Relaxed structures: bilayer hBN

The layers stand free in vacuum.

The bilayer (2 B and 2 N atoms), relaxed in r2SCAN+rVV10:
4
Lattice="2.4999 0 0 -1.25 2.165 0 0 0 19.44" pbc="T T F"
N 1.25 0.722 8.067
B 0 1.443 8.069
B 1.25 0.722 11.371
N 0 1.443 11.373

One layer alone (1 B and 1 N atoms), relaxed in r2SCAN+rVV10:
2
Lattice="2.4999 0 0 -1.25 2.165 0 0 0 19.44" pbc="T T F"
B 1.25 0.722 11.372
N 0 1.443 11.372
